Relaxed structures: Cr(110) on BaO-ended BaZrO3(001) (cubic perovskite structure)

The metal film is strained to fit the substrate, and the learned potential PET-MAD placed it. DFT then relaxed the substrate's upper half and the film's two nearest planes, with the rest of the film rigid.

The interface (8 Ba, 48 Cr, 24 O and 8 Zr atoms), relaxed in r2SCAN+rVV10:
88
Lattice="4.1933 4.1933 0 -8.3866 8.3866 0 0 0 25.8577" pbc="T T F"
Zr -2.096 2.097 5.516
O 0 2.097 5.503
Zr 2.097 2.097 5.516
O -2.097 4.193 5.5
O 2.096 4.193 5.5
Zr -6.29 6.29 5.516
O -4.194 6.29 5.503
Zr -2.096 6.29 5.516
O 0 6.29 5.503
O -6.29 8.386 5.5
O -2.097 8.386 5.5
O -4.194 10.483 5.503
Ba 0 0 7.491
O -2.097 2.097 7.491
O 2.097 2.097 7.491
Ba -4.193 4.193 7.491
Ba 0 4.193 7.491
O -6.29 6.29 7.491
O -2.097 6.29 7.491
Ba -4.193 8.387 7.491
O 2.097 4.193 9.451
O -4.193 6.29 9.451
O 0 2.097 9.636
Zr 2.116 2.146 9.623
O -2.148 4.158 9.638
O -0.035 6.238 9.638
Zr 2.078 6.241 9.623
Zr -6.241 6.309 9.623
Zr -2.145 6.271 9.623
O -6.238 8.422 9.638
O -2.097 8.387 9.636
O -4.158 10.535 9.638
Ba -0.098 4.153 11.491
Ba -0.041 8.289 11.49
Ba -8.289 8.428 11.49
Ba -4.152 8.484 11.49
O 2.151 2.391 11.726
O 2.043 5.995 11.726
O -2.391 6.236 11.726
O -5.995 6.344 11.726
Cr 2.21 2.719 13.698
Cr 1.985 5.668 13.698
Cr -2.718 6.178 13.698
Cr -5.667 6.402 13.698
Cr -2.545 3.785 14.547
Cr -0.408 5.841 14.547
Cr -5.84 8.795 14.547
Cr -3.784 10.933 14.547
Cr 0.094 0.846 14.563
Cr -0.093 3.348 14.564
Cr -0.844 8.294 14.563
Cr -3.347 8.48 14.563
Cr 1.221 1.913 16.6
Cr -1.219 2.281 16.6
Cr 3.277 4.014 16.571
Cr 0.918 4.374 16.571
Cr -1.549 4.761 16.594
Cr -4.012 5.111 16.571
Cr 0.568 6.837 16.594
Cr -1.911 7.167 16.6
Cr -4.372 7.469 16.571
Cr -6.836 7.819 16.594
Cr -2.28 9.607 16.6
Cr -4.76 9.937 16.594
Cr 0.176 0.874 18.711
Cr 2.272 2.97 18.711
Cr -0.174 3.32 18.711
Cr -2.62 3.669 18.711
Cr 1.923 5.417 18.711
Cr -0.523 5.766 18.711
Cr -2.969 6.115 18.711
Cr -5.415 6.465 18.711
Cr -0.873 8.212 18.711
Cr -3.319 8.562 18.711
Cr -5.765 8.911 18.711
Cr -3.668 11.008 18.711
Cr 1.224 1.922 20.794
Cr -1.222 2.272 20.794
Cr 3.321 4.019 20.794
Cr 0.875 4.368 20.794
Cr -1.571 4.718 20.794
Cr -4.017 5.067 20.794
Cr 0.525 6.814 20.794
Cr -1.921 7.164 20.794
Cr -4.367 7.513 20.794
Cr -6.813 7.863 20.794
Cr -2.27 9.61 20.794
Cr -4.716 9.959 20.794

The substrate's slab alone (8 Ba, 24 O and 8 Zr atoms), relaxed in r2SCAN+rVV10:
40
Lattice="4.1933 4.1933 0 -8.3866 8.3866 0 0 0 25.8577" pbc="T T F"
Zr -2.096 2.097 5.516
O 0 2.097 5.503
Zr 2.097 2.097 5.516
O -2.097 4.193 5.5
O 2.096 4.193 5.5
Zr -6.29 6.29 5.516
O -4.194 6.29 5.503
Zr -2.096 6.29 5.516
O 0 6.29 5.503
O -6.29 8.386 5.5
O -2.097 8.386 5.5
O -4.194 10.483 5.503
Ba 0 0 7.491
O -2.097 2.097 7.491
O 2.097 2.097 7.491
Ba -4.193 4.193 7.491
Ba 0 4.193 7.491
O -6.29 6.29 7.491
O -2.097 6.29 7.491
Ba -4.193 8.387 7.491
O 0 2.095 9.638
O 2.093 4.194 9.603
O -4.193 6.29 9.602
O -2.097 8.387 9.639
Zr -2.095 2.099 9.673
Zr 2.096 2.095 9.672
O -2.088 4.192 9.674
Zr -2.095 6.291 9.673
O -0.001 6.299 9.674
O -6.295 8.389 9.673
O -4.191 10.478 9.675
Zr -2.098 10.482 9.672
Ba -4.205 4.234 11.562
Ba 0.045 4.181 11.561
Ba 4.155 4.206 11.563
Ba -4.181 8.345 11.562
O 2.065 2.174 11.7
O 2.127 6.214 11.7
O -6.211 6.262 11.7
O -2.173 6.323 11.7

The substrate's slab alone (8 Ba, 24 O and 8 Zr atoms), relaxed in r2SCAN+rVV10:
40
Lattice="4.1933 4.1933 0 -8.3866 8.3866 0 0 0 25.8577" pbc="T T F"
Zr -2.096 2.097 5.516
O 0 2.097 5.503
Zr 2.097 2.097 5.516
O -2.097 4.193 5.5
O 2.096 4.193 5.5
Zr -6.29 6.29 5.516
O -4.194 6.29 5.503
Zr -2.096 6.29 5.516
O 0 6.29 5.503
O -6.29 8.386 5.5
O -2.097 8.386 5.5
O -4.194 10.483 5.503
Ba 0 0 7.491
O -2.097 2.097 7.491
O 2.097 2.097 7.491
Ba -4.193 4.193 7.491
Ba 0 4.193 7.491
O -6.29 6.29 7.491
O -2.097 6.29 7.491
Ba -4.193 8.387 7.491
O 0 2.095 9.643
O -2.096 4.193 9.643
O 2.097 4.193 9.643
O -4.193 6.288 9.643
O 0 6.289 9.643
O -6.289 8.386 9.643
O -2.096 8.386 9.643
O -4.193 10.482 9.643
Zr -2.098 2.1 9.671
Zr 2.095 2.1 9.671
Zr -6.291 6.294 9.671
Zr -2.098 6.294 9.671
Ba -0.007 0.018 11.556
Ba -4.2 4.212 11.556
Ba -0.007 4.212 11.556
Ba -4.2 8.405 11.556
O -2.091 6.274 11.696
O 2.103 6.274 11.696
O -6.284 10.467 11.696
O -2.091 10.467 11.696

The strained film alone (48 Cr atoms), relaxed in r2SCAN+rVV10:
48
Lattice="4.1933 4.1933 0 -8.3866 8.3866 0 0 0 25.8577" pbc="T T F"
Cr 0.127 0.822 13.709
Cr 2.224 2.919 13.709
Cr -0.222 3.268 13.709
Cr -2.669 3.618 13.709
Cr 1.874 5.365 13.709
Cr -0.572 5.715 13.709
Cr -3.018 6.064 13.709
Cr -5.464 6.413 13.709
Cr -0.921 8.161 13.709
Cr -3.367 8.51 13.709
Cr -5.813 8.86 13.709
Cr -3.717 10.956 13.709
Cr 1.175 1.871 15.821
Cr -1.271 2.22 15.821
Cr 3.272 3.967 15.821
Cr 0.826 4.317 15.821
Cr -1.62 4.666 15.821
Cr -4.066 5.016 15.821
Cr 0.476 6.763 15.821
Cr -1.97 7.112 15.821
Cr -4.416 7.462 15.821
Cr -6.862 7.811 15.821
Cr -2.319 9.559 15.821
Cr -4.765 9.908 15.821
Cr 0.127 0.822 17.937
Cr 2.223 2.919 17.937
Cr -0.223 3.268 17.938
Cr -2.669 3.618 17.937
Cr 1.874 5.365 17.938
Cr -0.572 5.714 17.937
Cr -3.018 6.064 17.938
Cr -5.464 6.413 17.937
Cr -0.921 8.161 17.938
Cr -3.368 8.51 17.937
Cr -5.814 8.859 17.938
Cr -3.717 10.956 17.938
Cr 1.175 1.871 20.02
Cr -1.271 2.22 20.02
Cr 3.272 3.967 20.02
Cr 0.826 4.317 20.02
Cr -1.62 4.666 20.02
Cr -4.066 5.016 20.02
Cr 0.476 6.763 20.02
Cr -1.97 7.112 20.02
Cr -4.416 7.462 20.02
Cr -6.862 7.811 20.02
Cr -2.319 9.558 20.02
Cr -4.765 9.908 20.02
